Relaxed structures: Pm-3m FeNi3(100) on P4/mbm YB4(001)

4 cells of FeNi3(100) on 1 of YB4(001), with [001] along [100]; the film is strained by +1.2% and +1.2% in the plane and −1.4% along its normal. The learned potential PET-MAD placed the film on the substrate, for up to three pairs of terminations. DFT then relaxed up to 6 Å on each side of the interface, with the rest of the substrate held and the rest of the film rigid, and the same atoms of each slab alone.

The interface (48 B, 16 Fe, 48 Ni and 12 Y atoms), relaxed in r2SCAN+rVV10:
124
Lattice="7.0959 0 0 0 7.0959 0 0 0 38.4" pbc="T T F"
Y 2.237 1.313 7.266
Y 5.781 2.237 7.269
Y 1.307 4.857 7.267
Y 4.856 5.792 7.269
B 3.546 3.547 7.74
B 7.094 7.094 7.739
B 5.862 0.274 9.058
B 4.18 0.632 9.068
B 0.276 1.232 9.056
B 3.822 2.313 9.06
B 0.629 2.913 9.067
B 2.311 3.272 9.056
B 4.78 3.823 9.057
B 6.462 4.178 9.065
B 3.271 4.781 9.055
B 6.82 5.86 9.058
B 2.916 6.463 9.066
B 1.233 6.819 9.058
B 3.547 3.548 10.264
B 0.001 7.094 10.264
Y 2.247 1.298 11.058
Y 5.793 2.245 11.059
Y 1.296 4.843 11.057
Y 4.847 5.796 11.059
B 0.001 0 11.873
B 3.548 3.549 11.872
B 5.85 0.272 13.071
B 4.166 0.619 13.08
B 0.271 1.247 13.071
B 3.819 2.301 13.07
B 0.617 2.929 13.08
B 2.302 3.276 13.071
B 4.794 3.82 13.071
B 6.478 4.167 13.08
B 3.277 4.795 13.071
B 6.825 5.849 13.071
B 2.931 6.478 13.08
B 1.247 6.824 13.071
B 0.001 0 14.266
B 3.548 3.549 14.266
Y 2.234 1.315 15.036
Y 5.782 2.234 15.036
Y 1.315 4.863 15.036
Y 4.863 5.782 15.036
B 0.002 0.001 15.903
B 3.549 3.549 15.903
B 5.836 0.277 17.008
B 4.164 0.63 17.001
B 0.285 1.262 17.043
B 3.833 2.289 17.043
B 0.616 2.921 17.002
B 2.288 3.274 17.008
B 4.812 3.825 17.007
B 6.483 4.179 17
B 3.266 4.81 17.044
B 6.814 5.837 17.044
B 2.935 6.469 17.001
B 1.264 6.822 17.008
B 0.004 0.002 18.322
B 3.552 3.55 18.322
Fe 1.956 0.017 19.031
Fe 5.505 3.534 19.03
Fe 1.601 3.565 19.032
Fe 5.149 7.082 19.031
Ni 3.569 1.721 19.061
Ni 0.021 1.831 19.061
Ni 7.085 5.269 19.061
Ni 3.537 5.379 19.061
Ni 0.005 0.002 20.686
Ni 3.553 3.55 20.686
Ni 3.553 0.002 20.834
Ni 1.79 1.786 20.79
Ni 5.338 1.766 20.79
Ni 0.005 3.55 20.834
Ni 1.768 5.334 20.79
Ni 5.316 5.314 20.79
Fe 1.757 0.005 22.497
Ni 0.005 1.765 22.495
Ni 3.554 1.786 22.495
Fe 5.305 3.546 22.497
Fe 1.801 3.553 22.496
Ni 0.005 5.334 22.495
Ni 3.553 5.313 22.495
Fe 5.349 7.094 22.496
Ni 0.005 0.002 24.219
Ni 3.553 0.002 24.219
Ni 1.779 1.776 24.219
Ni 5.327 1.776 24.219
Ni 0.005 3.55 24.219
Ni 3.553 3.55 24.219
Ni 1.779 5.324 24.219
Ni 5.327 5.324 24.219
Fe 1.779 0.002 25.948
Fe 5.327 0.002 25.948
Ni 0.005 1.776 25.948
Ni 3.553 1.776 25.948
Fe 1.779 3.55 25.948
Fe 5.327 3.55 25.948
Ni 0.005 5.324 25.948
Ni 3.553 5.324 25.948
Ni 0.005 0.002 27.676
Ni 3.553 0.002 27.676
Ni 1.779 1.776 27.676
Ni 5.327 1.776 27.676
Ni 0.005 3.55 27.676
Ni 3.553 3.55 27.676
Ni 1.779 5.324 27.676
Ni 5.327 5.324 27.676
Fe 1.779 0.002 29.404
Fe 5.327 0.002 29.404
Ni 0.005 1.776 29.404
Ni 3.553 1.776 29.404
Fe 1.779 3.55 29.404
Fe 5.327 3.55 29.404
Ni 0.005 5.324 29.404
Ni 3.553 5.324 29.404
Ni 0.005 0.002 31.133
Ni 3.553 0.002 31.133
Ni 1.779 1.776 31.133
Ni 5.327 1.776 31.133
Ni 0.005 3.55 31.133
Ni 3.553 3.55 31.133
Ni 1.779 5.324 31.133
Ni 5.327 5.324 31.133

The strained slab of Pm-3m FeNi3(100) alone (16 Fe and 48 Ni atoms), relaxed in r2SCAN+rVV10:
64
Lattice="7.0959 0 0 0 7.0959 0 0 0 25.6" pbc="T T F"
Fe 1.779 0.002 6.731
Fe 5.327 0.002 6.731
Fe 1.779 3.55 6.731
Fe 5.327 3.55 6.731
Ni 0.006 1.776 6.823
Ni 3.554 1.776 6.823
Ni 0.006 5.324 6.823
Ni 3.554 5.324 6.823
Ni 0.005 0.002 8.476
Ni 3.553 0.002 8.476
Ni 1.779 1.776 8.476
Ni 5.327 1.776 8.476
Ni 0.005 3.55 8.476
Ni 3.553 3.55 8.476
Ni 1.779 5.324 8.476
Ni 5.327 5.324 8.476
Fe 1.779 0.002 10.201
Fe 5.327 0.002 10.201
Ni 0.005 1.776 10.21
Ni 3.553 1.776 10.21
Fe 1.779 3.55 10.201
Fe 5.327 3.55 10.201
Ni 0.005 5.324 10.21
Ni 3.553 5.324 10.21
Ni 0.005 0.002 11.936
Ni 3.553 0.002 11.936
Ni 1.779 1.776 11.936
Ni 5.327 1.776 11.936
Ni 0.005 3.55 11.936
Ni 3.553 3.55 11.936
Ni 1.779 5.324 11.936
Ni 5.327 5.324 11.936
Fe 1.779 0.002 13.664
Fe 5.327 0.002 13.664
Ni 0.005 1.776 13.664
Ni 3.553 1.776 13.664
Fe 1.779 3.55 13.664
Fe 5.327 3.55 13.664
Ni 0.005 5.324 13.664
Ni 3.553 5.324 13.664
Ni 0.005 0.002 15.393
Ni 3.553 0.002 15.393
Ni 1.779 1.776 15.393
Ni 5.327 1.776 15.393
Ni 0.005 3.55 15.393
Ni 3.553 3.55 15.393
Ni 1.779 5.324 15.393
Ni 5.327 5.324 15.393
Fe 1.779 0.002 17.121
Fe 5.327 0.002 17.121
Ni 0.005 1.776 17.121
Ni 3.553 1.776 17.121
Fe 1.779 3.55 17.121
Fe 5.327 3.55 17.121
Ni 0.005 5.324 17.121
Ni 3.553 5.324 17.121
Ni 0.005 0.002 18.85
Ni 3.553 0.002 18.85
Ni 1.779 1.776 18.85
Ni 5.327 1.776 18.85
Ni 0.005 3.55 18.85
Ni 3.553 3.55 18.85
Ni 1.779 5.324 18.85
Ni 5.327 5.324 18.85

The interface (48 B, 16 Fe, 48 Ni and 12 Y atoms), relaxed in r2SCAN+rVV10:
124
Lattice="7.0959 0 0 0 7.0959 0 0 0 38.4" pbc="T T F"
Y 2.237 1.313 7.276
Y 5.781 2.237 7.279
Y 1.307 4.857 7.277
Y 4.856 5.792 7.28
B 7.094 7.094 7.75
B 3.546 3.547 7.75
B 5.862 0.274 9.068
B 4.18 0.632 9.078
B 0.276 1.232 9.066
B 3.822 2.313 9.07
B 0.629 2.913 9.078
B 2.311 3.272 9.067
B 4.78 3.823 9.068
B 6.462 4.178 9.076
B 3.271 4.781 9.066
B 6.82 5.86 9.069
B 2.916 6.463 9.077
B 1.233 6.819 9.068
B 3.547 3.548 10.274
B 0.001 7.094 10.275
Y 2.247 1.298 11.069
Y 5.793 2.245 11.069
Y 1.296 4.843 11.067
Y 4.847 5.796 11.069
B 0.001 0 11.883
B 3.548 3.549 11.883
B 5.85 0.271 13.085
B 4.168 0.62 13.09
B 0.271 1.247 13.085
B 3.819 2.302 13.084
B 0.619 2.929 13.09
B 2.301 3.277 13.084
B 4.794 3.82 13.084
B 6.476 4.168 13.09
B 3.277 4.795 13.084
B 6.825 5.85 13.085
B 2.929 6.477 13.09
B 1.247 6.825 13.085
B 0.001 0.001 14.283
B 3.548 3.549 14.283
Y 2.237 1.313 15.056
Y 5.785 2.238 15.056
Y 1.311 4.86 15.056
Y 4.86 5.786 15.056
B 0.001 0.002 15.928
B 3.548 3.55 15.928
B 5.83 0.284 17.033
B 4.17 0.623 17.012
B 0.282 1.269 17.032
B 3.83 2.283 17.032
B 0.622 2.929 17.013
B 2.282 3.269 17.033
B 4.815 3.831 17.032
B 6.475 4.171 17.012
B 3.267 4.817 17.032
B 6.815 5.831 17.033
B 2.927 6.477 17.012
B 1.268 6.817 17.033
B 0.001 0.002 18.366
B 3.549 3.55 18.366
Ni 5.234 0.01 18.991
Ni 3.557 1.687 18.99
Ni 0.009 1.864 18.99
Ni 1.687 3.542 18.991
Ni 5.411 3.558 18.99
Ni 7.089 5.235 18.99
Ni 3.541 5.412 18.99
Ni 1.863 7.09 18.99
Ni 0.001 0.002 20.681
Fe 1.775 1.775 20.741
Fe 5.323 1.776 20.741
Ni 3.549 3.55 20.681
Fe 1.774 5.323 20.741
Fe 5.322 5.324 20.741
Ni 3.549 0.002 20.774
Ni 0.001 3.55 20.774
Ni 1.764 0.001 22.467
Ni 5.334 0.002 22.467
Ni 0.002 1.765 22.467
Ni 3.55 1.786 22.467
Ni 1.786 3.549 22.467
Ni 5.312 3.55 22.467
Ni 0 5.335 22.467
Ni 3.548 5.313 22.467
Ni 0.001 0.002 24.189
Ni 3.549 0.002 24.189
Fe 1.775 1.776 24.189
Fe 5.323 1.776 24.189
Ni 0.001 3.55 24.189
Ni 3.549 3.55 24.189
Fe 1.775 5.324 24.189
Fe 5.323 5.324 24.189
Ni 1.775 0.002 25.917
Ni 5.323 0.002 25.917
Ni 0.001 1.776 25.917
Ni 3.549 1.776 25.917
Ni 1.775 3.55 25.917
Ni 5.323 3.55 25.917
Ni 0.001 5.324 25.917
Ni 3.549 5.324 25.917
Ni 0.001 0.002 27.646
Ni 3.549 0.002 27.646
Fe 1.775 1.776 27.646
Fe 5.323 1.776 27.646
Ni 0.001 3.55 27.646
Ni 3.549 3.55 27.646
Fe 1.775 5.324 27.646
Fe 5.323 5.324 27.646
Ni 1.775 0.002 29.374
Ni 5.323 0.002 29.374
Ni 0.001 1.776 29.374
Ni 3.549 1.776 29.374
Ni 1.775 3.55 29.374
Ni 5.323 3.55 29.374
Ni 0.001 5.324 29.374
Ni 3.549 5.324 29.374
Ni 0.001 0.002 31.102
Ni 3.549 0.002 31.102
Fe 1.775 1.776 31.102
Fe 5.323 1.776 31.102
Ni 0.001 3.55 31.102
Ni 3.549 3.55 31.102
Fe 1.775 5.324 31.102
Fe 5.323 5.324 31.102

The strained slab of Pm-3m FeNi3(100) alone (16 Fe and 48 Ni atoms), relaxed in r2SCAN+rVV10:
64
Lattice="7.0959 0 0 0 7.0959 0 0 0 25.6" pbc="T T F"
Ni 1.775 0.001 6.831
Ni 5.322 0.001 6.831
Ni 0.001 1.775 6.831
Ni 3.549 1.775 6.831
Ni 1.775 3.549 6.831
Ni 5.322 3.549 6.831
Ni 0.001 5.323 6.831
Ni 3.549 5.323 6.831
Fe 1.775 1.775 8.438
Fe 5.322 1.775 8.438
Fe 1.775 5.323 8.438
Fe 5.322 5.323 8.438
Ni 0.001 0.001 8.486
Ni 3.549 0.001 8.486
Ni 0.001 3.549 8.486
Ni 3.549 3.549 8.486
Ni 1.775 0.001 10.214
Ni 5.323 0.001 10.214
Ni 0.001 1.775 10.214
Ni 3.549 1.775 10.214
Ni 1.775 3.549 10.214
Ni 5.323 3.549 10.214
Ni 0.001 5.323 10.214
Ni 3.549 5.323 10.214
Ni 0.001 0.001 11.936
Ni 3.549 0.001 11.936
Fe 1.775 1.775 11.936
Fe 5.323 1.775 11.936
Ni 0.001 3.549 11.936
Ni 3.549 3.549 11.936
Fe 1.775 5.323 11.936
Fe 5.323 5.323 11.936
Ni 1.775 0.001 13.664
Ni 5.323 0.001 13.664
Ni 0.001 1.775 13.664
Ni 3.549 1.775 13.664
Ni 1.775 3.549 13.664
Ni 5.323 3.549 13.664
Ni 0.001 5.323 13.664
Ni 3.549 5.323 13.664
Ni 0.001 0.001 15.393
Ni 3.549 0.001 15.393
Fe 1.775 1.775 15.393
Fe 5.323 1.775 15.393
Ni 0.001 3.549 15.393
Ni 3.549 3.549 15.393
Fe 1.775 5.323 15.393
Fe 5.323 5.323 15.393
Ni 1.775 0.001 17.121
Ni 5.323 0.001 17.121
Ni 0.001 1.775 17.121
Ni 3.549 1.775 17.121
Ni 1.775 3.549 17.121
Ni 5.323 3.549 17.121
Ni 0.001 5.323 17.121
Ni 3.549 5.323 17.121
Ni 0.001 0.001 18.85
Ni 3.549 0.001 18.85
Fe 1.775 1.775 18.85
Fe 5.323 1.775 18.85
Ni 0.001 3.549 18.85
Ni 3.549 3.549 18.85
Fe 1.775 5.323 18.85
Fe 5.323 5.323 18.85

The interface (48 B, 16 Fe, 48 Ni and 12 Y atoms), relaxed in r2SCAN+rVV10:
124
Lattice="7.0959 0 0 0 7.0959 0 0 0 38.4" pbc="T T F"
B 3.54 3.542 6.552
B 7.09 7.093 6.553
B 5.779 0.251 7.497
B 0.257 1.31 7.49
B 3.804 2.233 7.496
B 2.232 3.282 7.499
B 4.856 3.8 7.487
B 3.286 4.857 7.489
B 6.831 5.782 7.496
B 1.306 6.829 7.493
B 4.145 0.597 7.691
B 0.595 2.945 7.69
B 6.493 4.143 7.685
B 2.944 6.493 7.689
B 3.545 3.547 8.62
B 7.094 7.095 8.62
Y 2.219 1.327 9.474
Y 5.762 2.216 9.476
Y 1.326 4.873 9.474
Y 4.877 5.764 9.476
B 0.001 0 10.274
B 3.548 3.549 10.274
B 5.847 0.273 11.475
B 4.167 0.619 11.475
B 0.273 1.249 11.475
B 3.821 2.299 11.475
B 0.619 2.929 11.475
B 2.299 3.275 11.475
B 4.797 3.821 11.475
B 6.477 4.167 11.475
B 3.275 4.797 11.475
B 6.823 5.847 11.475
B 2.929 6.477 11.475
B 1.249 6.823 11.475
B 0 0 12.664
B 3.548 3.548 12.664
Y 2.258 1.291 13.503
Y 5.806 2.259 13.503
Y 1.29 4.839 13.503
Y 4.838 5.807 13.503
B 0 0.001 14.3
B 3.548 3.549 14.3
B 5.86 0.278 15.497
B 4.177 0.631 15.473
B 0.277 1.238 15.497
B 3.825 2.314 15.497
B 0.629 2.921 15.473
B 2.312 3.273 15.497
B 4.784 3.826 15.497
B 6.467 4.179 15.473
B 3.272 4.785 15.497
B 6.82 5.862 15.497
B 2.919 6.469 15.473
B 1.236 6.821 15.497
B 0 0.002 16.805
B 3.548 3.55 16.805
Y 2.241 1.309 17.306
Y 5.789 2.243 17.306
Y 1.308 4.857 17.306
Y 4.855 5.791 17.306
Fe 0.002 0.005 19.366
Fe 3.55 3.553 19.366
Fe 3.552 0.007 19.793
Ni 1.745 1.811 19.827
Ni 5.295 1.75 19.829
Fe 0.002 3.554 19.793
Ni 5.356 5.297 19.828
Ni 1.809 5.361 19.826
Ni 1.744 0.029 21.44
Ni 7.078 1.747 21.441
Ni 3.529 1.815 21.44
Ni 5.291 3.533 21.441
Ni 1.811 3.577 21.44
Ni 3.573 5.295 21.44
Ni 0.025 5.363 21.44
Ni 5.359 7.081 21.44
Fe 3.551 0.007 23.143
Fe 0.004 3.555 23.143
Fe 0.004 0.007 23.201
Ni 1.771 1.788 23.177
Ni 5.318 1.774 23.177
Fe 3.551 3.555 23.201
Ni 1.784 5.336 23.177
Ni 5.332 5.322 23.177
Ni 1.777 0.007 24.903
Ni 5.325 0.007 24.903
Ni 0.003 1.781 24.903
Ni 3.551 1.781 24.903
Ni 1.777 3.555 24.903
Ni 5.325 3.555 24.903
Ni 0.003 5.329 24.903
Ni 3.551 5.329 24.903
Fe 0.003 0.007 26.632
Fe 3.551 0.007 26.632
Ni 1.777 1.781 26.632
Ni 5.325 1.781 26.632
Fe 0.003 3.555 26.632
Fe 3.551 3.555 26.632
Ni 1.777 5.329 26.632
Ni 5.325 5.329 26.632
Ni 1.777 0.007 28.36
Ni 5.325 0.007 28.36
Ni 0.003 1.781 28.36
Ni 3.551 1.781 28.36
Ni 1.777 3.555 28.36
Ni 5.325 3.555 28.36
Ni 0.003 5.329 28.36
Ni 3.551 5.329 28.36
Fe 0.003 0.007 30.089
Fe 3.551 0.007 30.089
Ni 1.777 1.781 30.089
Ni 5.325 1.781 30.089
Fe 0.003 3.555 30.089
Fe 3.551 3.555 30.089
Ni 1.777 5.329 30.089
Ni 5.325 5.329 30.089
Ni 1.777 0.007 31.817
Ni 5.325 0.007 31.817
Ni 0.003 1.781 31.817
Ni 3.551 1.781 31.817
Ni 1.777 3.555 31.817
Ni 5.325 3.555 31.817
Ni 0.003 5.329 31.817
Ni 3.551 5.329 31.817

The slab of P4/mbm YB4(001) alone (48 B and 12 Y atoms), relaxed in r2SCAN+rVV10:
60
Lattice="7.0959 0 0 0 7.0959 0 0 0 24" pbc="T T F"
B 3.54 3.542 6.64
B 7.09 7.093 6.641
B 5.779 0.251 7.585
B 0.257 1.31 7.578
B 3.804 2.233 7.585
B 2.232 3.282 7.587
B 4.856 3.8 7.575
B 3.286 4.857 7.577
B 6.831 5.782 7.584
B 1.306 6.829 7.581
B 4.145 0.597 7.779
B 0.595 2.945 7.778
B 6.493 4.143 7.773
B 2.944 6.493 7.777
B 3.545 3.547 8.708
B 7.094 7.095 8.708
Y 2.219 1.327 9.562
Y 5.762 2.216 9.564
Y 1.326 4.873 9.562
Y 4.877 5.764 9.564
B 0.001 0 10.362
B 3.548 3.549 10.362
B 5.847 0.273 11.563
B 4.167 0.619 11.563
B 0.273 1.249 11.563
B 3.821 2.299 11.563
B 0.619 2.929 11.563
B 2.299 3.275 11.563
B 4.797 3.821 11.563
B 6.477 4.167 11.563
B 3.275 4.797 11.563
B 6.823 5.847 11.563
B 2.929 6.477 11.563
B 1.249 6.823 11.563
B 0 0 12.749
B 3.548 3.548 12.749
Y 2.244 1.304 13.594
Y 5.792 2.244 13.594
Y 1.304 4.852 13.594
Y 4.852 5.792 13.594
B 0 0 14.376
B 3.548 3.548 14.376
B 5.859 0.28 15.578
B 4.18 0.632 15.572
B 0.28 1.237 15.578
B 3.829 2.311 15.578
B 0.632 2.916 15.572
B 2.311 3.268 15.578
B 4.785 3.828 15.578
B 6.465 4.18 15.572
B 3.268 4.785 15.578
B 6.816 5.859 15.578
B 2.917 6.464 15.572
B 1.237 6.816 15.578
B 0 0 16.885
B 3.548 3.548 16.885
Y 2.224 1.324 17.353
Y 5.772 2.224 17.352
Y 1.325 4.872 17.352
Y 4.872 5.772 17.353
